Relaxed point defects in CoCuBe2 (P4/mmm)

Each is one defect in a periodic cell, named by the atoms that it adds and removes. Nearby atoms may have rearranged, and its site needn't be the most stable one. Unless it was free, the lattice is the bulk crystal's, which may come from another functional.

One interstitial H atom (Be8Co4Cu4H), relaxed in r2SCAN with the lattice free:
17
Lattice="3.7558 3.7558 0 3.7282 -3.7282 0 7.484 0.0275 -5.3173" pbc="T T T"
Be 5.67 -0.003 -4.009
Be 9.43 0.018 -4.009
Be 7.549 1.877 -4.009
Be 11.284 1.872 -4.009
Co 7.536 0.01 -2.7
Cu 5.685 1.861 -2.693
Cu 9.408 1.894 -2.689
Co 7.567 3.735 -2.7
Be 3.782 -1.84 -1.35
H 8.135 -0.589 -1.35
Be 2.064 0.049 -1.35
Be 5.63 0.009 -1.35
Be 3.742 1.726 -1.35
Cu 1.929 -1.894 -0.008
Co 0.052 -0.017 0
Co 3.811 -0.02 0
Cu 1.924 1.866 -0.011
